Relaxed structures from a DFT study of these cases:
- As in place of one Al atom in the top plane of the Al-terminated γ-TiAl(110) surface; indices of the four-atom cell
- As in place of one Al atom 2.7 Å below the Al-terminated γ-TiAl(110) surface; indices of the four-atom cell
- As in place of one Al atom 5.5 Å below the Al-terminated γ-TiAl(110) surface; indices of the four-atom cell

They can include metastable forms, forms that only their symmetry keeps from distorting, and reference structures, such as a clean host or a free molecule. Many lattices were held, and may come from another functional. Learned potentials proposed many of the starting structures, and made any amorphous part.

A slab (29 Al, 1 As and 24 Ti atoms), relaxed in rev-vdW-DF2 with the first 18 atoms held:
54
Lattice="8.5959 0 0 -2.7507 7.9604 0 0 0 24.7" pbc="T T F"
Al 4.298 0 5.5
Al -0.459 1.327 5.5
Al 3.381 2.654 5.5
Al -1.375 3.98 5.5
Al 2.464 5.307 5.5
Al -2.292 6.634 5.5
Ti 1.92 0.663 6.904
Ti 5.759 1.99 6.904
Ti 1.003 3.317 6.904
Ti 4.842 4.644 6.904
Ti 0.086 5.97 6.904
Ti 3.925 7.297 6.904
Al 4.298 0 8.307
Al -0.459 1.327 8.307
Al 3.381 2.654 8.307
Al -1.375 3.98 8.307
Al 2.464 5.307 8.307
Al -2.292 6.634 8.307
Ti 1.916 0.662 9.727
Ti 5.763 1.991 9.727
Ti 0.998 3.315 9.729
Ti 4.848 4.646 9.729
Ti 0.081 5.969 9.729
Ti 3.931 7.299 9.729
Al 4.299 0.002 11.116
Al -0.458 1.327 11.121
Al 3.38 2.653 11.116
Al -1.374 3.983 11.121
Al 2.464 5.307 11.097
Al 6.302 6.632 11.121
Ti 1.911 0.66 12.498
Ti 5.767 1.996 12.498
Ti 0.999 3.318 12.523
Ti 4.836 4.643 12.514
Ti 0.092 5.974 12.514
Ti 3.93 7.299 12.523
Al 4.297 0.009 13.904
Al -0.459 1.329 13.937
Al 3.381 2.65 13.904
Al 7.212 3.984 13.935
Al 2.463 5.31 13.869
Al -2.284 6.635 13.936
Ti 1.949 0.681 15.348
Ti 5.729 1.978 15.348
Ti 4.827 4.663 15.346
Ti 0.101 5.956 15.346
Ti 0.989 3.331 15.367
Ti 3.937 7.287 15.367
As 2.464 5.309 16.5
Al 4.291 0.018 16.633
Al 3.386 2.642 16.634
Al 7.178 3.979 16.649
Al -2.25 6.64 16.649
Al -0.46 1.329 16.66

A slab (29 Al, 1 As and 24 Ti atoms), relaxed in rev-vdW-DF2 with the first 18 atoms held:
54
Lattice="8.5959 0 0 -2.7507 7.9604 0 0 0 24.7" pbc="T T F"
Al 4.298 0 5.5
Al -0.459 1.327 5.5
Al 3.381 2.654 5.5
Al -1.375 3.98 5.5
Al 2.464 5.307 5.5
Al -2.292 6.634 5.5
Ti 1.92 0.663 6.904
Ti 5.759 1.99 6.904
Ti 1.003 3.317 6.904
Ti 4.842 4.644 6.904
Ti 0.086 5.97 6.904
Ti 3.925 7.297 6.904
Al 4.298 0 8.307
Al -0.459 1.327 8.307
Al 3.381 2.654 8.307
Al -1.375 3.98 8.307
Al 2.464 5.307 8.307
Al -2.292 6.634 8.307
Ti 1.912 0.662 9.737
Ti 5.766 1.994 9.738
Ti 0.996 3.315 9.738
Ti 4.85 4.646 9.737
Ti 0.081 5.969 9.725
Ti 3.93 7.3 9.725
Al 3.38 2.656 11.042
Al -0.461 1.334 11.13
Al -1.374 3.977 11.131
Al 2.463 5.314 11.106
Al -2.293 6.635 11.124
Al 1.547 7.957 11.106
Ti 1.946 0.685 12.506
Ti 5.718 1.988 12.508
Ti 1.042 3.325 12.509
Ti 4.814 4.627 12.507
Ti 0.089 5.973 12.496
Ti 3.921 7.3 12.496
Al 8.129 1.338 13.906
As 3.379 2.658 13.936
Al -1.372 3.979 13.906
Al 2.446 5.365 13.911
Al -2.294 6.639 13.906
Al 1.562 7.911 13.91
Ti 1.94 0.678 15.317
Ti 5.723 1.984 15.317
Ti 1.033 3.335 15.319
Ti 4.818 4.641 15.318
Ti 0.08 5.972 15.324
Ti 3.927 7.307 15.323
Al -0.464 1.344 16.614
Al 7.22 3.975 16.616
Al 2.461 5.329 16.638
Al -2.295 6.641 16.622
Al 1.547 7.95 16.639
Al 3.378 2.66 16.693

A slab (29 Al, 1 As and 24 Ti atoms), relaxed in rev-vdW-DF2 with the first 18 atoms held:
54
Lattice="8.5959 0 0 -2.7507 7.9604 0 0 0 24.7" pbc="T T F"
Al 4.298 0 5.5
Al -0.459 1.327 5.5
Al 3.381 2.654 5.5
Al -1.375 3.98 5.5
Al 2.464 5.307 5.5
Al -2.292 6.634 5.5
Ti 1.92 0.663 6.904
Ti 5.759 1.99 6.904
Ti 1.003 3.317 6.904
Ti 4.842 4.644 6.904
Ti 0.086 5.97 6.904
Ti 3.925 7.297 6.904
Al 4.298 0 8.307
Al -0.459 1.327 8.307
Al 3.381 2.654 8.307
Al -1.375 3.98 8.307
Al 2.464 5.307 8.307
Al -2.292 6.634 8.307
Ti 1.936 0.676 9.73
Ti 5.737 1.989 9.73
Ti 1.025 3.318 9.731
Ti 4.825 4.631 9.731
Ti 0.085 5.97 9.723
Ti 3.926 7.299 9.723
Al 8.13 1.333 11.109
As 3.38 2.657 11.117
Al -1.372 3.979 11.109
Al 2.446 5.359 11.108
Al 6.302 6.637 11.108
Al 1.562 7.914 11.107
Ti 1.942 0.686 12.491
Ti 5.723 1.991 12.491
Ti 1.034 3.324 12.491
Ti 4.817 4.631 12.492
Ti 0.087 5.974 12.493
Ti 3.92 7.301 12.493
Al 4.296 0.001 13.913
Al 8.133 1.336 13.895
Al -1.376 3.981 13.895
Al 2.461 5.316 13.914
Al -2.295 6.639 13.897
Al 3.378 2.659 13.987
Ti 1.914 0.669 15.326
Ti 5.756 1.996 15.326
Ti 1 3.322 15.326
Ti 4.843 4.65 15.327
Ti 0.083 5.976 15.331
Ti 3.924 7.303 15.331
Al 4.293 0.009 16.648
Al 8.133 1.333 16.636
Al -1.376 3.987 16.636
Al 2.463 5.311 16.648
Al -2.295 6.64 16.638
Al 3.377 2.66 16.678
